Relaxed surfaces of Y2Mn2O7 (Fd-3m)

Miller indices refer to the conventional cell with roughly a = 9.9 Å. A slab's termination, or an adsorbate's site, needn't be the most stable one. Unless it was free, the lattice is the bulk crystal's, which may come from another functional.

A (111) slab with Mn3YO6 beyond the crystal's formula (Mn11O34Y9, net moment 36 μB), relaxed in r2SCAN+rVV10:
54
Lattice="6.9824 0 0 -3.4912 6.0469 0 0 0 27.5859" pbc="T T F"
O 0.345 2.215 7.598
O 3.146 2.215 7.598
O 1.746 4.641 7.598
Y 5.237 1.008 7.91
Mn 1.746 1.088 8.162
Mn 0.069 3.991 8.162
Mn 3.422 3.991 8.162
O -1.746 3.396 8.429
O -3.169 5.861 8.429
O -0.322 5.861 8.429
O 5.237 1.008 10.04
O 1.746 1.385 10.022
O 0.327 3.843 10.022
O 3.165 3.843 10.022
Y 3.5 0.005 10.905
Y 6.974 0.005 10.905
Y 5.237 3.013 10.905
Mn 1.746 3.023 11.017
O -1.746 5.039 11.633
O 0.302 2.19 11.931
O 3.189 2.19 11.931
O 1.746 4.69 11.931
O 3.823 0.191 13.353
O 6.651 0.191 13.353
O 5.237 2.641 13.353
Mn 0 2.016 13.793
Mn 3.491 2.016 13.793
Y -1.746 5.039 13.793
Mn 1.746 5.039 13.793
O 1.746 1.391 14.233
O 0.331 3.84 14.233
O 3.16 3.84 14.233
O -0.302 1.841 15.655
O 3.794 1.841 15.655
O 1.746 5.388 15.655
O -1.746 5.039 15.953
Mn 5.237 1.008 16.569
Y 1.746 1.018 16.681
Y 0.009 4.026 16.681
Y 3.482 4.026 16.681
O 1.746 3.023 17.545
O 3.818 0.189 17.564
O 6.656 0.189 17.564
O 5.237 2.646 17.564
O 1.746 0.635 19.157
O -0.322 4.217 19.157
O 3.814 4.217 19.157
Mn 3.56 0.04 19.424
Mn 6.913 0.04 19.424
Mn 5.237 2.944 19.424
Y 1.746 3.023 19.676
O -0.345 1.817 19.988
O 3.836 1.817 19.988
O 1.746 5.437 19.988

A (111) slab with Mn4O3 beyond the crystal's formula (Mn22O66Y18, net moment 76 μB), relaxed in r2SCAN+rVV10:
106
Lattice="6.9824 0 0 0 12.0939 0 0 0 27.5859" pbc="T T F"
O 0.232 8.323 7.242
O 3.839 2.079 7.363
O 1.751 10.742 7.491
O 6.592 2.244 7.571
O 5.11 4.737 7.639
O 3.177 8.123 7.616
Y 5.352 7.192 7.833
Y 1.738 0.967 7.862
Mn 0.038 10.097 7.987
Mn 6.896 4.048 8.082
Mn 3.448 10.04 8.064
Mn 5.232 1.098 8.154
Mn 3.625 3.748 8.171
Mn 1.57 7.361 8.154
O 1.775 3.402 8.404
O 0.306 5.95 8.403
O 5.245 9.46 8.402
O 3.84 11.908 8.438
O 6.65 11.954 8.423
O 5.201 1.441 9.942
O 1.755 1.027 10.007
O 6.659 3.882 10.049
O 3.789 4.013 10.031
O 5.188 7.022 9.99
O 1.897 7.303 10.003
O 0.365 9.813 9.969
O 3.166 9.878 10.043
Y 0.029 6.064 10.846
Y 5.24 9.059 10.848
Y 0.027 12.057 10.819
Y 1.735 3.04 10.893
Y 3.47 12.07 10.873
Mn 5.253 3.096 11.017
Mn 1.766 9.062 10.988
Y 3.56 6.083 11.158
O 5.256 11.096 11.581
O 1.739 5.048 11.688
O 3.804 2.226 11.915
O 6.641 2.194 11.919
O 0.315 8.189 11.908
O 1.717 10.735 11.889
O 5.27 4.682 11.989
O 3.203 8.238 11.952
O 0.336 0.206 13.307
O 3.161 0.198 13.312
O 1.739 2.64 13.346
O 5.242 8.688 13.344
O 3.826 6.226 13.421
O 6.64 6.231 13.401
Mn 1.732 11.1 13.734
Y 5.297 11.103 13.745
Mn 0 2.016 13.793
Mn 3.491 2.016 13.793
Y 1.685 5.023 13.841
Mn 0 8.063 13.793
Mn 3.491 8.063 13.793
Mn 5.25 5.025 13.852
O 5.244 1.392 14.24
O 1.74 7.437 14.242
O 0.343 9.894 14.185
O 3.156 9.899 14.165
O 3.822 3.833 14.274
O 6.646 3.825 14.279
O 3.779 7.887 15.633
O 1.712 11.443 15.597
O 0.341 1.837 15.667
O 3.178 1.805 15.671
O 5.266 5.39 15.697
O 6.667 7.937 15.678
O 5.243 11.077 15.898
O 1.726 5.03 16.004
Y 3.423 10.042 16.428
Mn 1.729 0.936 16.569
Mn 5.217 7.064 16.598
Y 5.247 0.991 16.693
Y 3.512 4.055 16.713
Y 1.742 7.066 16.738
Y 6.953 10.061 16.74
Y 6.955 4.068 16.767
O 0.323 0.15 17.537
O 3.817 6.248 17.543
O 3.193 0.018 17.555
O 1.781 2.591 17.644
O 5.227 3.005 17.579
O 6.617 6.312 17.617
O 5.085 8.822 17.583
O 1.795 9.103 17.596
O 3.142 4.217 19.148
O 5.208 0.629 19.182
O 0.332 4.171 19.163
O 1.738 6.665 19.184
O 6.676 10.176 19.183
Mn 3.358 0.283 19.415
Mn 1.75 2.933 19.432
Mn 5.412 8.764 19.432
Mn 3.534 6.086 19.522
Mn 0.086 12.077 19.504
Mn 6.945 6.028 19.599
Y 5.245 3.064 19.724
Y 1.63 8.933 19.753
O 1.872 11.389 19.947
O 0.39 1.787 20.015
O 3.806 8.003 19.97
O 5.231 5.383 20.095
O 3.143 1.952 20.223
O 6.75 7.802 20.344

A (111) slab with Mn4O3 beyond the crystal's formula (Mn22O66Y18, net moment 76 μB), relaxed in r2SCAN+rVV10:
106
Lattice="6.9824 0 0 0 12.0939 0 0 0 27.5859" pbc="T T F"
O 3.79 2.183 7.516
O 6.634 2.251 7.5
O 5.2 4.624 7.495
O 3.097 8.212 7.514
O 1.739 10.696 7.516
Y 1.724 1.064 7.872
Y 5.041 6.895 7.903
Mn 3.492 10.033 8.034
Mn 5.234 1.139 8.124
Mn 3.558 3.933 8.13
Mn 6.908 4.037 8.05
O 0.264 6.056 8.104
O 5.394 9.321 8.111
Mn 1.812 7.075 8.192
Mn 0.084 10.191 8.167
O 1.73 3.416 8.428
O 3.864 11.887 8.416
O 6.664 12.019 8.425
O 3.187 5.782 8.465
O 1.755 1.017 10.008
O 5.244 1.422 9.997
O 3.82 3.836 10.029
O 6.638 3.933 10.017
O 5.223 7.039 10.035
O 1.692 7.41 10.016
O 3.221 9.829 10.015
O 0.324 9.85 9.986
Y 3.498 12.075 10.819
Y 0.017 0.041 10.91
Y 1.73 3.031 10.868
Mn 5.241 3.048 11.008
Y 3.501 6.026 10.954
Y 6.935 6.055 11.017
Y 5.236 9.036 10.956
Mn 1.77 9.069 10.994
O 5.254 11.089 11.606
O 1.735 5.04 11.66
O 3.798 2.189 11.928
O 6.696 2.198 11.921
O 0.313 8.245 11.941
O 3.176 8.202 11.935
O 1.749 10.744 11.894
O 5.212 4.699 11.965
O 0.335 0.194 13.339
O 3.16 0.191 13.334
O 5.236 8.683 13.33
O 1.745 2.643 13.365
O 3.816 6.234 13.387
O 6.65 6.236 13.367
Mn 0 2.016 13.793
Mn 3.491 2.016 13.793
Y 1.762 4.992 13.819
Mn 5.226 5.032 13.828
Mn 0 8.063 13.793
Mn 3.491 8.063 13.793
Mn 1.756 11.094 13.758
Y 5.22 11.134 13.767
O 5.238 1.388 14.221
O 6.647 3.837 14.247
O 0.333 9.889 14.219
O 3.166 9.891 14.199
O 3.823 3.84 14.252
O 1.747 7.442 14.256
O 6.669 7.88 15.645
O 1.77 11.426 15.621
O 0.286 1.833 15.665
O 3.185 1.842 15.657
O 5.233 5.382 15.692
O 3.806 7.923 15.651
O 5.247 11.085 15.926
O 1.728 5.036 15.98
Mn 1.741 0.983 16.578
Y 1.747 7.089 16.63
Mn 5.213 7.056 16.592
Y 0.047 10.07 16.569
Y 3.482 10.099 16.632
Y 5.253 1.001 16.718
Y 6.965 3.99 16.676
Y 3.485 4.05 16.767
O 0.345 0.099 17.569
O 3.163 0.195 17.557
O 1.739 2.609 17.589
O 5.227 3.015 17.578
O 3.762 6.296 17.571
O 6.658 6.275 17.6
O 5.291 8.715 17.57
O 1.759 9.086 17.551
O 3.795 10.344 19.121
O 5.253 0.616 19.157
O 0.318 4.107 19.161
O 3.118 4.238 19.17
Mn 6.898 5.934 19.419
Mn 5.171 9.05 19.394
Mn 3.425 0.098 19.456
Mn 1.748 2.892 19.462
O 1.588 6.804 19.475
O 6.719 10.07 19.482
Mn 0.075 12.088 19.536
Mn 3.49 6.092 19.552
Y 5.258 2.967 19.714
Y 1.942 9.23 19.683
O 0.349 1.781 20.086
O 3.192 1.848 20.07
O 5.244 5.429 20.07
O 3.885 7.913 20.072
O 1.783 11.501 20.09

A (111) slab with Mn3YO10 beyond the crystal's formula (Mn11O38Y9, net moment 32 μB), relaxed in r2SCAN+rVV10:
58
Lattice="6.9824 0 0 -3.4912 6.0469 0 0 0 30.4365" pbc="T T F"
O -2.699 4.842 7.809
O -2.052 5.963 7.809
O 0.319 2.196 9.095
O 3.136 2.221 9.072
O 1.749 4.673 9.095
Y 5.177 1.042 9.358
Mn 1.706 1.016 9.572
Mn 0.078 3.986 9.624
Mn 3.464 4.062 9.572
O -1.74 3.408 9.924
O -0.33 5.849 9.924
O -3.2 5.879 10.066
O 1.759 1.408 11.4
O 3.151 3.819 11.4
O 5.209 1.024 11.494
O 0.322 3.845 11.474
Y 3.482 0.014 12.332
Y 5.22 3.024 12.332
Y 6.948 0.02 12.356
Mn 1.748 3.022 12.415
O -1.765 5.05 13.061
O 0.323 2.185 13.354
O 3.175 2.198 13.354
O 1.761 4.675 13.354
O 3.824 0.192 14.772
O 6.648 0.193 14.796
O 5.237 2.64 14.772
Mn 0 2.016 15.218
Mn 3.491 2.016 15.218
Y -1.746 5.039 15.218
Mn 1.746 5.039 15.218
O 0.335 3.838 15.64
O 1.746 1.392 15.665
O 3.159 3.839 15.665
O -0.323 1.847 17.083
O 3.807 1.833 17.083
O 1.73 5.403 17.083
O -1.726 5.028 17.375
Mn 5.235 1.009 18.022
Y 1.763 1.007 18.105
Y 0.035 4.011 18.081
Y 3.5 4.017 18.105
O 1.774 3.007 18.942
O 3.831 0.212 19.036
O 6.66 0.186 18.963
O 5.223 2.623 19.036
O -0.291 4.199 20.37
O 1.74 0.623 20.512
O 3.821 4.229 20.512
Mn 6.905 0.045 20.813
Mn -1.706 3.015 20.865
Mn 0.027 6.017 20.865
Y 1.805 2.989 21.079
O -0.319 1.835 21.341
O 1.743 5.405 21.341
O 3.847 1.81 21.365
O -1.44 4.115 22.627
O -0.793 5.236 22.627

A (111) slab with Mn6O17 beyond the crystal's formula (Mn16O52Y10, net moment 42 μB), relaxed in r2SCAN+rVV10:
78
Lattice="6.9824 0 0 0 12.0939 0 0 0 28.6691" pbc="T T F"
O 1.745 4.905 7.541
Mn 1.746 5.072 9.091
O 1.746 6.629 9.646
O 0.375 4.337 9.704
O 3.115 4.335 9.705
O 4.59 10.386 9.804
O 5.884 10.385 9.804
O 0.288 8.27 11.137
O 3.202 8.27 11.138
O 1.745 10.691 11.072
O 3.86 2.187 11.159
O 6.614 2.187 11.158
O 5.237 4.674 11.216
Y 5.237 7.011 11.338
Y 1.746 0.964 11.364
Mn 3.515 4.009 11.53
Mn 6.958 4.009 11.53
Mn 1.745 7.122 11.503
Mn 3.508 10.061 11.559
Mn 6.965 10.061 11.559
Mn 5.237 1.1 11.675
O 1.746 3.377 11.932
O 0.349 5.862 11.939
O 3.142 5.862 11.939
O 3.83 11.921 11.92
O 6.645 11.921 11.92
O 5.237 9.446 12.052
O 5.237 1.353 13.44
O 3.81 3.836 13.385
O 6.664 3.836 13.385
O 1.745 7.45 13.356
O 0.341 9.916 13.388
O 3.15 9.917 13.388
O 1.746 0.995 13.507
O 5.237 7.048 13.491
Y 1.746 3.023 14.335
Mn 5.237 3.023 14.335
Y 0.023 6.067 14.284
Y 3.467 6.067 14.283
Mn 1.746 9.07 14.335
Y 5.237 9.07 14.335
Y 0.024 12.073 14.386
Y 3.468 12.073 14.385
O 5.237 4.694 15.229
O 1.746 5.052 15.163
O 5.237 11.093 15.178
O 3.81 2.211 15.284
O 6.664 2.211 15.284
O 0.342 8.224 15.281
O 3.15 8.224 15.281
O 1.746 10.691 15.313
O 5.237 8.695 16.617
O 0.349 0.185 16.73
O 3.142 0.185 16.73
O 1.746 2.67 16.737
O 3.829 6.22 16.749
O 6.644 6.22 16.749
Mn 5.236 4.947 16.995
Mn 3.515 2.038 17.139
Mn 6.958 2.038 17.139
Mn 3.508 8.08 17.11
Mn 6.966 8.08 17.111
Mn 1.746 11.019 17.166
Y 1.745 5.083 17.305
Y 5.237 11.13 17.332
O 5.237 1.373 17.453
O 3.86 3.86 17.511
O 6.614 3.86 17.51
O 0.289 9.871 17.531
O 3.203 9.871 17.532
O 1.746 7.45 17.597
O 4.59 7.756 18.865
O 5.883 7.754 18.865
O 0.376 1.712 18.964
O 3.116 1.71 18.965
O 1.745 11.512 19.024
Mn 1.746 0.975 19.578
O 1.746 1.142 21.128

A (111) slab with Mn3YO4 beyond the crystal's formula (Mn11O32Y9, net moment 40 μB), relaxed in r2SCAN+rVV10:
52
Lattice="6.9824 0 0 -3.4912 6.0469 0 0 0 27.5859" pbc="T T F"
O 0.418 2.146 7.551
O 3.309 2.121 7.608
O 1.842 4.612 7.551
Y 5.355 0.939 7.928
Mn 0.144 3.948 8.004
Mn 1.853 1.011 8.141
Mn 3.542 3.937 8.141
O -3.074 5.806 8.444
O -1.591 3.366 8.598
O -0.22 5.741 8.598
O 5.277 0.985 10.056
O 1.729 1.398 10.066
O 3.145 3.851 10.066
Y -3.472 6.036 10.884
Y 3.489 0.116 10.96
Y 5.135 2.967 10.96
Mn 1.784 3.001 11.072
O -1.681 5.002 11.618
O 3.314 2.118 11.942
O 0.203 2.305 11.877
O 1.597 4.718 11.877
O 6.638 0.199 13.291
O 3.816 0.181 13.467
O 5.243 2.652 13.467
Mn 0 2.016 13.793
Mn 3.491 2.016 13.793
Y -1.746 5.039 13.793
Mn 1.746 5.039 13.793
O 1.74 1.379 14.119
O 3.166 3.851 14.119
O 0.345 3.832 14.295
O 3.668 1.913 15.644
O -0.203 1.726 15.709
O 1.895 5.36 15.709
O -1.81 5.076 15.968
Mn 5.198 1.03 16.514
Y 1.848 1.064 16.626
Y 3.494 3.915 16.626
Y -0.019 4.042 16.702
O 3.837 0.181 17.52
O 5.253 2.634 17.52
O 1.705 3.047 17.53
O 1.591 0.665 18.988
O 3.711 4.337 18.988
O -0.417 4.272 19.142
Mn 3.44 0.095 19.444
Mn 5.129 3.02 19.444
Mn 6.838 0.083 19.582
Y 1.627 3.092 19.658
O -0.418 1.885 20.035
O 3.674 1.91 19.978
O 1.649 5.467 20.035
